Relaxed structures from a DFT study of a vacancy of Mo beside a vacancy of Te in free-standing monolayer 2H-MoTe2

They can include metastable forms and reference structures, such as a clean host or a free molecule. Learned potentials proposed many of the starting structures, and made any amorphous part.

A slab (Mo35Te71, charge -2), relaxed in r2SCAN+rVV10:
106
Lattice="21.2375 0 0 -10.6187 18.3922 0 0 0 20" pbc="T T F"
Te -1.702 5.161 8.115
Te 1.704 5.161 8.115
Te -5.257 17.359 8.149
Te 5.261 17.359 8.15
Te 7.015 2.049 8.221
Te 14.226 2.049 8.221
Te 10.62 2.053 8.211
Te 5.257 5.095 8.205
Te 8.829 5.104 8.221
Te 12.411 5.104 8.221
Te 15.983 5.095 8.205
Te -3.529 8.173 8.218
Te 0.001 8.229 8.196
Te 3.531 8.173 8.218
Te 7.069 8.169 8.212
Te 10.62 8.169 8.204
Te 14.17 8.169 8.212
Te -5.293 11.234 8.192
Te 5.294 11.234 8.192
Te 8.844 11.244 8.22
Te 12.395 11.244 8.221
Te -1.767 11.257 8.204
Te 1.768 11.257 8.205
Te -7.058 14.303 8.225
Te -3.525 14.304 8.21
Te 0.001 14.312 8.197
Te 3.528 14.304 8.21
Te 7.06 14.302 8.226
Te 10.619 14.318 8.184
Te -8.774 17.35 8.224
Te -1.765 17.377 8.21
Te 1.767 17.377 8.211
Te 8.78 17.351 8.229
Te 3.284 2.055 8.337
Te 17.956 2.054 8.339
Mo 10.62 0.011 10
Te 0.002 1.146 9.997
Mo 5.234 3.089 10
Mo 8.828 3.055 10
Mo 12.412 3.055 10
Mo 16.007 3.089 10
Mo -1.381 3.359 10
Mo 1.383 3.359 9.999
Mo -3.481 6.117 10
Mo 3.484 6.117 10
Mo 7.036 6.125 10
Mo 10.62 6.133 10.001
Mo 14.204 6.126 10.001
Mo 0.001 6.194 10
Mo -5.3 9.205 10.001
Mo -1.761 9.221 10
Mo 1.762 9.22 10.001
Mo 5.3 9.205 10.001
Mo 8.852 9.183 10.001
Mo 12.388 9.183 10.001
Mo -7.036 12.236 10
Mo 7.037 12.235 10.001
Mo -3.536 12.255 10
Mo 0.001 12.279 10
Mo 3.538 12.256 10.001
Mo 10.62 12.285 10.001
Mo -1.753 15.324 10
Mo 1.756 15.323 10
Mo 8.867 15.282 10.001
Mo 12.373 15.281 9.999
Mo -5.267 15.357 10
Mo 5.269 15.357 10.001
Mo -6.976 18.266 9.999
Mo 6.979 18.265 10.001
Mo -3.545 18.379 10
Mo 3.547 18.38 10
Te 3.283 2.054 11.66
Te 17.956 2.054 11.662
Te 7.014 2.049 11.779
Te 14.226 2.049 11.78
Te 10.62 2.053 11.79
Te 5.257 5.095 11.795
Te 8.829 5.104 11.78
Te 12.411 5.104 11.78
Te 15.983 5.095 11.796
Te -3.529 8.173 11.783
Te 0.001 8.229 11.804
Te 3.53 8.172 11.783
Te 7.069 8.169 11.789
Te 10.62 8.169 11.797
Te 14.17 8.169 11.79
Te -5.293 11.235 11.809
Te 5.294 11.234 11.809
Te 8.844 11.244 11.781
Te 12.396 11.244 11.781
Te -1.767 11.257 11.796
Te 1.768 11.257 11.796
Te -7.058 14.303 11.775
Te -3.526 14.304 11.79
Te 0.001 14.312 11.804
Te 3.528 14.304 11.791
Te 7.06 14.303 11.775
Te 10.62 14.318 11.816
Te -8.778 17.352 11.769
Te -5.259 17.359 11.85
Te -1.765 17.377 11.789
Te 1.767 17.377 11.789
Te 8.777 17.35 11.776
Te -1.701 5.161 11.885
Te 1.704 5.16 11.884
Te 5.26 17.359 11.851

A slab (Mo35Te71, charge -2, net moment 2 μB), relaxed in r2SCAN+rVV10:
106
Lattice="21.2375 0 0 -10.6187 18.3922 0 0 0 20" pbc="T T F"
Te -1.701 5.145 8.122
Te 1.705 5.149 8.118
Te -5.235 17.35 8.137
Te 5.241 17.349 8.146
Te 7.022 2.049 8.219
Te 14.222 2.048 8.222
Te 10.622 2.057 8.213
Te 5.265 5.103 8.206
Te 8.833 5.11 8.219
Te 12.409 5.109 8.22
Te 15.978 5.098 8.21
Te -3.527 8.165 8.214
Te 0.001 8.219 8.199
Te 3.529 8.168 8.214
Te 7.075 8.178 8.206
Te 10.621 8.186 8.211
Te 14.167 8.176 8.206
Te -5.288 11.227 8.201
Te -1.762 11.248 8.199
Te 1.764 11.249 8.199
Te 5.289 11.228 8.202
Te 8.847 11.27 8.216
Te 12.392 11.269 8.214
Te -7.003 14.28 8.168
Te -3.51 14.299 8.209
Te 0.001 14.306 8.198
Te 3.512 14.299 8.212
Te 7.003 14.278 8.175
Te 8.733 17.348 8.242
Te -8.724 17.352 8.22
Te -1.757 17.379 8.206
Te 1.76 17.378 8.207
Te 3.302 2.071 8.327
Te 17.944 2.064 8.337
Te 10.617 14.412 8.266
Mo 10.62 0.01 10
Te 0.008 1.106 9.999
Mo 5.246 3.094 9.998
Mo 8.828 3.06 9.999
Mo 12.413 3.06 10.001
Mo 15.998 3.091 10.004
Mo -1.377 3.337 10.003
Mo 1.386 3.339 9.998
Mo -3.478 6.114 10.001
Mo 3.481 6.115 9.999
Mo 7.045 6.139 9.999
Mo 10.621 6.139 9.999
Mo 14.197 6.138 10
Mo 0.003 6.18 10
Mo -5.299 9.191 9.999
Mo -1.763 9.216 9.999
Mo 1.765 9.217 9.999
Mo 5.301 9.192 9.999
Mo 8.844 9.208 9.999
Mo 12.398 9.208 9.998
Mo 3.522 12.25 10
Mo -7.037 12.257 9.997
Mo -3.521 12.251 9.998
Mo 0.001 12.268 9.999
Mo 7.036 12.254 10
Mo 10.62 12.294 9.998
Mo -8.685 15.306 9.995
Mo -5.268 15.331 9.997
Mo -1.746 15.328 9.999
Mo 1.747 15.328 10.001
Mo 5.267 15.329 10.003
Mo 8.686 15.3 10.003
Mo -6.905 18.305 9.994
Mo 6.908 18.301 10.007
Mo -3.532 18.377 9.999
Mo 3.531 18.376 10.002
Te 3.302 2.068 11.666
Te 17.944 2.066 11.673
Te 10.622 14.411 11.731
Te 7.02 2.049 11.779
Te 14.22 2.048 11.782
Te 10.62 2.057 11.787
Te 5.265 5.102 11.791
Te 8.832 5.11 11.779
Te 12.408 5.11 11.781
Te 15.977 5.101 11.794
Te -3.527 8.167 11.785
Te 0.001 8.22 11.8
Te 3.529 8.167 11.784
Te 7.075 8.178 11.792
Te 10.621 8.186 11.787
Te 14.166 8.178 11.792
Te -5.289 11.229 11.795
Te -1.763 11.249 11.799
Te 1.763 11.248 11.8
Te 5.289 11.226 11.798
Te 8.848 11.269 11.782
Te 12.393 11.27 11.782
Te -7.004 14.281 11.824
Te -3.512 14.3 11.786
Te -0.001 14.306 11.802
Te 3.51 14.297 11.79
Te 7.003 14.276 11.83
Te 8.719 17.341 11.785
Te -8.738 17.355 11.753
Te -1.759 17.378 11.793
Te 1.758 17.377 11.795
Te -1.7 5.148 11.882
Te 1.706 5.148 11.879
Te -5.24 17.35 11.856
Te 5.235 17.347 11.862

A slab (Mo35Te71, charge -2, net moment 4 μB), relaxed in r2SCAN+rVV10:
106
Lattice="21.2375 0 0 -10.6187 18.3922 0 0 0 20" pbc="T T F"
Te -1.764 5.161 8.117
Te 1.764 5.161 8.117
Te 3.527 2.003 8.171
Te 7.08 2.032 8.2
Te 10.619 2.041 8.215
Te 14.158 2.032 8.2
Te 17.712 2.002 8.173
Te 8.84 5.105 8.204
Te 12.396 5.105 8.204
Te -3.544 8.215 8.18
Te 3.543 8.216 8.179
Te 7.075 8.174 8.203
Te 10.618 8.172 8.218
Te 14.162 8.174 8.204
Te -5.303 11.247 8.211
Te 5.302 11.247 8.211
Te 8.847 11.247 8.208
Te 12.39 11.246 8.208
Te -1.766 11.255 8.191
Te 1.765 11.256 8.191
Te -7.065 14.303 8.191
Te -3.533 14.305 8.202
Te 0 14.306 8.209
Te 3.532 14.305 8.202
Te 7.064 14.302 8.189
Te 10.619 14.32 8.204
Te -5.287 17.352 8.193
Te -1.761 17.365 8.194
Te 1.761 17.365 8.195
Te 5.286 17.352 8.192
Te 5.262 5.103 8.263
Te 15.974 5.103 8.262
Te 0 8.171 8.266
Te -8.876 17.387 8.265
Te 8.872 17.383 8.264
Te 0.002 1.668 10
Mo 5.303 2.996 9.999
Mo 15.934 2.998 9.999
Mo 8.84 3.064 9.998
Mo 12.397 3.063 9.998
Mo 2.013 3.301 10
Mo 19.231 3.301 10
Mo 0 6.05 10
Mo 7.086 6.141 9.999
Mo 10.618 6.115 9.999
Mo 14.151 6.14 9.999
Mo -3.459 6.221 9.999
Mo 3.456 6.222 9.999
Mo -5.304 9.198 9.999
Mo -1.814 9.239 9.999
Mo 1.814 9.24 9.999
Mo 5.304 9.198 9.999
Mo 8.839 9.202 9.999
Mo 12.398 9.202 9.999
Mo -7.071 12.266 9.998
Mo -3.52 12.27 9.998
Mo 0 12.258 9.998
Mo 3.519 12.269 9.998
Mo 7.07 12.266 9.998
Mo 10.619 12.269 9.998
Mo -8.825 15.285 9.998
Mo -5.3 15.317 9.997
Mo -1.768 15.332 9.997
Mo 1.768 15.332 9.997
Mo 5.3 15.317 9.997
Mo 8.822 15.281 9.998
Mo -7.02 18.362 9.998
Mo -3.511 18.378 9.998
Mo 0 18.375 9.997
Mo 3.511 18.377 9.998
Mo 7.019 18.358 9.998
Te 5.262 5.103 11.735
Te 15.973 5.103 11.736
Te 0 8.172 11.733
Te -8.875 17.387 11.73
Te 8.871 17.383 11.731
Te 3.529 2.001 11.827
Te 7.08 2.031 11.796
Te 10.619 2.04 11.781
Te 14.157 2.031 11.796
Te 17.711 2.001 11.824
Te 8.84 5.104 11.794
Te 12.396 5.104 11.794
Te -3.544 8.216 11.818
Te 3.543 8.216 11.819
Te 7.075 8.174 11.794
Te 10.618 8.172 11.78
Te 14.162 8.174 11.794
Te -5.303 11.248 11.785
Te 5.302 11.248 11.785
Te 8.846 11.247 11.789
Te 12.391 11.247 11.789
Te -1.765 11.256 11.805
Te 1.765 11.257 11.805
Te -7.065 14.304 11.805
Te -3.532 14.306 11.793
Te 0 14.307 11.786
Te 3.532 14.306 11.793
Te 7.063 14.303 11.806
Te 10.619 14.321 11.793
Te -5.287 17.352 11.802
Te -1.761 17.364 11.8
Te 1.761 17.365 11.8
Te 5.286 17.351 11.803
Te -1.764 5.161 11.883
Te 1.764 5.161 11.883

A slab (Mo35Te71, charge -2, net moment 2 μB), relaxed in HSE06:
106
Lattice="21.0747 0 0 -10.5374 18.2512 0 0 0 20" pbc="T T F"
Te -1.688 5.107 8.128
Te 1.688 5.11 8.124
Te -5.189 17.208 8.142
Te 6.97 2.028 8.226
Te 10.539 2.038 8.218
Te 14.108 2.028 8.23
Te 5.227 5.06 8.209
Te 8.765 5.069 8.226
Te 12.312 5.068 8.228
Te 15.85 5.058 8.214
Te -3.501 8.096 8.225
Te 3.501 8.098 8.223
Te 7.02 8.111 8.212
Te 10.538 8.12 8.219
Te 14.055 8.11 8.213
Te 0 8.156 8.204
Te -5.247 11.134 8.209
Te 5.247 11.135 8.21
Te -1.749 11.157 8.206
Te 1.75 11.157 8.207
Te 8.776 11.178 8.223
Te 12.298 11.178 8.223
Te -6.941 14.16 8.169
Te -3.48 14.182 8.216
Te 0.001 14.19 8.204
Te 3.482 14.183 8.219
Te 6.942 14.161 8.176
Te -8.649 17.206 8.224
Te -1.741 17.239 8.213
Te 1.743 17.239 8.214
Te 5.195 17.209 8.151
Te 3.276 2.052 8.34
Te 10.535 14.296 8.281
Te 8.667 17.211 8.262
Te 17.8 2.049 8.35
Mo 10.537 0.008 10
Te 0.003 1.099 10
Mo 8.762 3.034 9.999
Mo 12.313 3.034 10.001
Mo 5.211 3.073 9.996
Mo 15.865 3.073 10.004
Mo -1.366 3.317 10.003
Mo 1.369 3.318 9.997
Mo -3.456 6.058 10.002
Mo 0 6.138 10
Mo 3.457 6.058 9.998
Mo 6.989 6.089 9.998
Mo 10.538 6.09 10
Mo 14.086 6.089 10.001
Mo -5.262 9.114 10
Mo -1.748 9.142 10
Mo 1.748 9.142 9.999
Mo 5.262 9.114 9.999
Mo 8.774 9.133 10
Mo 12.302 9.132 10
Mo -6.981 12.158 9.998
Mo -3.494 12.15 9.999
Mo 0 12.169 10
Mo 3.494 12.15 10
Mo 6.98 12.157 10.001
Mo 10.538 12.188 10
Mo -8.602 15.173 9.994
Mo -5.223 15.204 9.996
Mo -1.731 15.204 9.999
Mo 1.731 15.204 10.001
Mo 5.222 15.203 10.003
Mo 8.601 15.171 10.005
Mo -6.844 18.155 9.992
Mo -3.501 18.229 9.998
Mo 3.5 18.229 10.002
Mo 6.845 18.154 10.008
Te 3.277 2.05 11.65
Te 17.801 2.051 11.66
Te 10.54 14.296 11.718
Te -8.669 17.214 11.736
Te 6.968 2.028 11.77
Te 10.537 2.038 11.781
Te 14.105 2.028 11.774
Te 5.226 5.059 11.786
Te 8.764 5.068 11.772
Te 12.311 5.069 11.774
Te 15.849 5.06 11.791
Te -3.501 8.098 11.776
Te 3.501 8.097 11.775
Te 7.02 8.11 11.786
Te 10.538 8.12 11.781
Te 14.055 8.111 11.788
Te 0.001 8.156 11.795
Te -5.247 11.135 11.789
Te 5.247 11.134 11.79
Te -1.75 11.158 11.793
Te 1.749 11.157 11.793
Te 8.777 11.178 11.776
Te 12.298 11.178 11.776
Te -6.943 14.163 11.823
Te -3.482 14.184 11.78
Te -0.001 14.19 11.796
Te 3.48 14.182 11.783
Te 6.941 14.158 11.83
Te -5.195 17.209 11.85
Te -1.744 17.239 11.785
Te 1.741 17.239 11.787
Te 8.646 17.202 11.777
Te -1.687 5.11 11.876
Te 1.689 5.108 11.873
Te 5.189 17.208 11.857

A slab (Mo35Te71, charge -2, net moment 4 μB), relaxed in HSE06:
106
Lattice="21.0747 0 0 -10.5374 18.2512 0 0 0 20" pbc="T T F"
Te -1.749 5.142 8.115
Te 1.75 5.141 8.117
Te 3.497 1.972 8.195
Te 7.024 2.009 8.208
Te 10.537 2.02 8.223
Te 14.051 2.01 8.207
Te 17.578 1.972 8.193
Te 8.771 5.058 8.211
Te 12.304 5.058 8.211
Te 7.02 8.105 8.209
Te 10.538 8.099 8.223
Te 14.055 8.105 8.209
Te -3.516 8.16 8.184
Te 3.517 8.16 8.184
Te 8.778 11.149 8.215
Te 12.298 11.149 8.215
Te -5.262 11.159 8.219
Te -1.752 11.175 8.198
Te 1.752 11.174 8.197
Te 5.262 11.159 8.218
Te -7.015 14.191 8.207
Te -3.506 14.194 8.212
Te 0 14.197 8.218
Te 3.505 14.193 8.21
Te 7.015 14.19 8.204
Te 10.539 14.188 8.199
Te -5.242 17.209 8.196
Te -1.749 17.229 8.207
Te 1.748 17.229 8.206
Te 5.24 17.209 8.194
Te 5.217 5.06 8.273
Te 15.859 5.061 8.272
Te 0 8.118 8.277
Te -8.818 17.241 8.279
Te 8.814 17.239 8.269
Te 0 1.661 10.005
Mo 5.268 2.969 10
Mo 8.771 3.033 9.999
Mo 12.304 3.033 9.999
Mo 15.807 2.968 9.999
Mo 1.992 3.303 10.001
Mo 19.081 3.306 10
Mo 0 6.012 10.001
Mo 7.03 6.09 9.998
Mo 10.537 6.06 9.998
Mo 14.045 6.089 9.998
Mo -3.427 6.186 9.999
Mo 3.427 6.186 9.999
Mo -5.266 9.125 9.998
Mo 5.266 9.125 9.998
Mo 8.773 9.121 9.997
Mo 12.303 9.121 9.998
Mo -1.805 9.179 9.999
Mo 1.805 9.179 9.999
Mo -7.016 12.164 9.999
Mo -3.493 12.175 10
Mo 0 12.165 10
Mo 3.493 12.175 9.999
Mo 7.016 12.164 9.998
Mo 10.538 12.165 9.998
Mo 8.782 15.15 9.997
Mo -5.256 15.198 10.002
Mo -1.755 15.21 10.001
Mo 1.755 15.21 10
Mo 5.256 15.198 9.999
Mo 12.293 15.15 10.001
Mo -6.964 18.182 10.005
Mo -3.49 18.231 10.001
Mo 0 18.233 10
Mo 3.49 18.231 10
Mo 6.965 18.18 10
Te 5.218 5.062 11.726
Te 15.858 5.061 11.725
Te 0 8.12 11.723
Te -8.816 17.238 11.733
Te 8.818 17.238 11.726
Te 3.498 1.975 11.81
Te 7.025 2.011 11.793
Te 10.538 2.021 11.776
Te 14.05 2.01 11.792
Te 17.577 1.972 11.807
Te 8.771 5.059 11.785
Te 12.304 5.059 11.785
Te 7.021 8.105 11.787
Te 10.537 8.099 11.772
Te 14.054 8.105 11.787
Te -3.517 8.16 11.813
Te 3.518 8.16 11.813
Te 8.778 11.149 11.78
Te 12.297 11.149 11.781
Te -5.262 11.158 11.779
Te -1.752 11.174 11.802
Te 1.753 11.174 11.801
Te 5.263 11.158 11.778
Te -7.016 14.189 11.795
Te -3.505 14.192 11.79
Te 0 14.196 11.782
Te 3.506 14.192 11.789
Te 7.016 14.189 11.792
Te 10.536 14.186 11.798
Te -5.239 17.208 11.809
Te -1.748 17.229 11.794
Te 1.749 17.229 11.794
Te 5.24 17.208 11.807
Te -1.751 5.143 11.885
Te 1.752 5.143 11.885

A slab (Mo35Te71, charge -2), relaxed in HSE06:
106
Lattice="21.0747 0 0 -10.5374 18.2512 0 0 0 20" pbc="T T F"
Te -1.687 5.114 8.125
Te 1.688 5.115 8.123
Te -5.2 17.215 8.145
Te 5.203 17.216 8.149
Te 6.967 2.029 8.227
Te 10.538 2.037 8.217
Te 14.109 2.029 8.228
Te 5.222 5.057 8.209
Te 8.763 5.067 8.227
Te 12.313 5.066 8.227
Te 15.853 5.055 8.212
Te -3.501 8.099 8.226
Te 3.501 8.101 8.225
Te 7.017 8.108 8.215
Te 10.537 8.113 8.214
Te 14.058 8.107 8.215
Te 0 8.161 8.202
Te -5.247 11.137 8.202
Te 5.248 11.138 8.203
Te -1.751 11.162 8.209
Te 1.751 11.163 8.209
Te 8.775 11.168 8.227
Te 12.3 11.167 8.226
Te -6.971 14.172 8.201
Te -3.489 14.186 8.217
Te 0 14.194 8.203
Te 3.491 14.187 8.219
Te 6.971 14.173 8.205
Te 10.536 14.247 8.234
Te -8.676 17.212 8.228
Te -1.745 17.24 8.215
Te 1.746 17.24 8.216
Te 3.267 2.046 8.343
Te 17.808 2.046 8.349
Te 8.688 17.217 8.251
Mo 10.537 0.01 9.999
Te 0 1.109 9.998
Mo 8.762 3.032 9.999
Mo 12.313 3.032 10
Mo 5.204 3.07 9.998
Mo 15.869 3.069 10.001
Mo -1.366 3.326 10.001
Mo 1.368 3.324 9.998
Mo -3.456 6.059 10.001
Mo 0.001 6.146 10
Mo 3.458 6.06 9.999
Mo 6.984 6.083 9.999
Mo 10.537 6.089 10
Mo 14.091 6.083 10
Mo -5.26 9.122 10
Mo -1.747 9.144 10
Mo 1.747 9.145 10
Mo 5.261 9.122 10
Mo 8.778 9.121 10
Mo 12.297 9.121 10
Mo -6.975 12.145 9.999
Mo 6.976 12.145 10.001
Mo -3.502 12.152 9.999
Mo 0 12.176 10
Mo 3.502 12.153 10
Mo 10.538 12.189 10
Mo -8.695 15.169 9.997
Mo -5.225 15.22 9.998
Mo -1.735 15.203 9.999
Mo 1.735 15.203 10
Mo 5.225 15.221 10.001
Mo 8.695 15.169 10.002
Mo -6.875 18.141 9.995
Mo 6.873 18.141 10.003
Mo -3.508 18.232 9.999
Mo 3.508 18.232 10
Te 3.267 2.045 11.65
Te 17.808 2.047 11.655
Te -8.688 17.217 11.749
Te 6.966 2.029 11.77
Te 10.537 2.037 11.782
Te 14.108 2.029 11.773
Te 5.222 5.056 11.788
Te 8.762 5.067 11.772
Te 12.312 5.067 11.773
Te 15.853 5.056 11.79
Te -3.501 8.1 11.774
Te 3.501 8.1 11.774
Te 7.017 8.108 11.784
Te 10.538 8.113 11.786
Te 14.058 8.108 11.785
Te 0 8.161 11.797
Te -5.247 11.137 11.797
Te 5.247 11.137 11.797
Te -1.751 11.162 11.79
Te 1.751 11.162 11.791
Te 8.775 11.167 11.773
Te 12.301 11.167 11.773
Te -6.971 14.173 11.795
Te -3.491 14.186 11.78
Te 0 14.195 11.796
Te 3.49 14.186 11.782
Te 6.971 14.172 11.799
Te 10.539 14.247 11.765
Te -5.203 17.215 11.85
Te -1.746 17.24 11.783
Te 1.745 17.24 11.784
Te 8.676 17.213 11.77
Te -1.686 5.115 11.877
Te 1.688 5.113 11.874
Te 5.2 17.215 11.854

A slab (Mo35Te71, charge +2), relaxed in HSE06:
106
Lattice="21.0747 0 0 -10.5374 18.2512 0 0 0 20" pbc="T T F"
Te 13.936 1.92 8.123
Te 3.454 2.089 8.114
Te 1.828 5.155 8.137
Te -3.484 8.27 8.123
Te 10.553 14.139 8.148
Te 17.482 1.826 8.205
Te 6.997 2.04 8.202
Te 10.504 2.016 8.225
Te 12.366 5.03 8.21
Te 5.318 5.07 8.222
Te 8.82 5.071 8.205
Te -1.669 5.237 8.155
Te 3.562 8.138 8.219
Te 7.068 8.116 8.197
Te 10.588 8.081 8.217
Te 14.113 8.055 8.213
Te 0.017 8.178 8.227
Te 8.813 11.139 8.225
Te 12.318 11.113 8.197
Te -5.281 11.184 8.23
Te -1.754 11.231 8.197
Te 1.763 11.17 8.201
Te 5.296 11.159 8.207
Te -7.064 14.204 8.181
Te -3.568 14.243 8.207
Te -0.04 14.214 8.212
Te 3.492 14.165 8.207
Te 7.039 14.189 8.207
Te 1.691 17.196 8.204
Te 5.199 17.154 8.186
Te -5.404 17.3 8.25
Te -1.824 17.252 8.201
Te 16.006 4.955 8.317
Te 8.907 17.23 8.308
Te -9.048 17.305 8.371
Mo 6.97 0.035 9.999
Mo 3.343 0.174 10
Te -0.423 2.601 10.007
Mo 15.618 2.741 9.999
Mo 5.234 3.029 9.999
Mo 12.31 3.002 9.999
Mo 8.749 3.052 9.999
Mo 1.961 3.225 10
Mo 18.047 3.775 10
Mo 10.601 6.043 9.999
Mo 14.131 6.025 9.999
Mo 0.158 6.127 10
Mo 3.558 6.094 9.999
Mo 7.076 6.1 9.999
Mo -3.324 6.397 9.999
Mo -5.233 9.123 9.999
Mo 5.326 9.138 9.999
Mo 8.822 9.101 9.999
Mo 12.356 9.095 9.999
Mo -1.78 9.22 9.999
Mo 1.787 9.158 9.999
Mo -3.515 12.22 9.999
Mo 0.003 12.191 9.999
Mo 3.52 12.151 9.999
Mo 7.044 12.172 9.999
Mo 10.597 12.163 9.998
Mo 14.007 12.186 9.999
Mo 8.878 15.086 9.999
Mo -5.358 15.222 9.999
Mo -1.812 15.24 9.999
Mo 1.73 15.188 9.999
Mo 5.248 15.174 9.999
Mo 12.242 15.152 9.999
Mo 6.979 18.045 9.999
Mo -0.052 18.226 9.999
Mo 3.444 18.208 9.999
Te -9.047 17.303 11.629
Te 16.006 4.954 11.681
Te 8.907 17.23 11.69
Te -5.403 17.3 11.75
Te 17.479 1.825 11.794
Te 6.998 2.04 11.797
Te 10.504 2.017 11.774
Te 12.366 5.03 11.788
Te 5.318 5.071 11.776
Te 8.82 5.071 11.793
Te -1.67 5.238 11.844
Te 3.562 8.138 11.779
Te 7.068 8.116 11.801
Te 10.588 8.081 11.781
Te 14.113 8.055 11.784
Te 0.017 8.179 11.772
Te 8.813 11.139 11.772
Te 12.318 11.113 11.801
Te -5.281 11.184 11.768
Te -1.754 11.231 11.801
Te 1.764 11.17 11.796
Te 5.296 11.159 11.791
Te 10.553 14.138 11.85
Te -7.064 14.204 11.817
Te -3.568 14.243 11.791
Te -0.039 14.214 11.787
Te 3.492 14.165 11.79
Te 7.039 14.189 11.791
Te 1.692 17.196 11.794
Te 5.199 17.153 11.812
Te -1.823 17.252 11.797
Te 13.935 1.92 11.875
Te 3.455 2.089 11.886
Te 1.829 5.157 11.863
Te -3.484 8.27 11.875

A slab (Mo35Te71, charge +2, net moment 2 μB), relaxed in HSE06:
106
Lattice="21.0747 0 0 -10.5374 18.2512 0 0 0 20" pbc="T T F"
Te 3.593 2.029 8.025
Te 1.771 5.197 8.047
Te -6.929 14.129 8.044
Te 6.919 14.115 8.045
Te 10.576 14.122 8.024
Te -5.165 17.184 8.043
Te 7.043 2.02 8.177
Te 10.531 2.035 8.168
Te 14.007 2.035 8.216
Te 17.438 2.098 8.154
Te -1.78 5.011 8.185
Te 5.26 5.108 8.161
Te 8.77 5.078 8.178
Te 12.271 5.081 8.188
Te 15.777 5.1 8.218
Te -3.515 8.099 8.194
Te -0.018 8.082 8.234
Te 3.511 8.14 8.189
Te 7.009 8.119 8.171
Te 10.523 8.114 8.179
Te 14.039 8.11 8.168
Te -5.242 11.114 8.169
Te -1.737 11.138 8.184
Te 5.242 11.137 8.191
Te 8.742 11.139 8.158
Te 12.307 11.139 8.179
Te 1.754 11.153 8.199
Te -3.487 14.178 8.209
Te 0.021 14.184 8.185
Te 3.527 14.222 8.232
Te -1.711 17.23 8.168
Te 1.764 17.242 8.194
Te 5.307 17.284 8.186
Te 0.022 2.046 8.494
Te -8.787 17.238 8.515
Te 8.773 17.204 8.489
Mo 1.943 3.246 9.796
Mo 8.695 14.941 9.793
Mo 3.811 0.053 9.882
Mo 5.237 3.064 9.917
Mo -6.978 12.201 9.939
Mo 10.497 12.181 9.916
Mo 12.395 14.921 9.882
Mo -5.333 15.244 9.931
Mo -3.52 18.191 9.939
Mo 10.542 0.022 9.976
Mo 17.411 0.228 10.05
Mo 8.782 3.039 9.962
Mo 12.245 3.057 9.985
Mo 15.743 3.075 10.014
Mo 19.043 3.057 10.05
Mo 0.005 5.989 9.985
Mo -3.506 6.087 9.994
Mo 3.482 6.089 9.96
Mo 7.007 6.098 9.964
Mo 10.515 6.094 9.973
Mo 14.01 6.116 9.986
Mo -1.778 9.127 9.992
Mo 1.762 9.124 9.99
Mo 5.274 9.119 9.988
Mo 8.757 9.133 9.964
Mo 12.296 9.123 9.963
Mo 15.787 9.106 9.977
Mo -3.504 12.125 9.971
Mo -0.001 12.165 9.99
Mo 3.514 12.162 9.99
Mo 7.006 12.189 9.96
Mo -1.718 15.221 9.97
Mo 1.744 15.225 9.992
Mo 5.35 15.248 9.984
Mo 3.511 18.241 9.993
Te 19.848 0.708 11.056
Te -8.783 17.236 11.271
Te 3.47 2.032 11.706
Te 6.993 2.017 11.702
Te 5.251 5.066 11.735
Te -0.008 8.072 11.75
Te 8.774 11.167 11.736
Te 12.284 11.185 11.701
Te -3.524 14.2 11.707
Te 10.51 14.229 11.705
Te 10.504 2.037 11.782
Te 13.971 2.03 11.779
Te -1.772 5.046 11.818
Te 1.752 5.023 11.785
Te 8.76 5.071 11.756
Te 12.257 5.089 11.775
Te 15.763 5.134 11.779
Te -3.525 8.113 11.783
Te 3.511 8.103 11.773
Te 7.025 8.11 11.776
Te 10.523 8.127 11.756
Te 14.024 8.133 11.783
Te -5.27 11.14 11.756
Te -1.754 11.149 11.786
Te 1.756 11.152 11.784
Te 5.274 11.156 11.772
Te -6.981 14.169 11.793
Te 0.003 14.193 11.785
Te 3.541 14.22 11.751
Te 7.062 14.22 11.783
Te -5.225 17.209 11.793
Te -1.748 17.242 11.756
Te 1.747 17.245 11.782
Te 5.28 17.259 11.816
Te 17.345 2.151 11.976
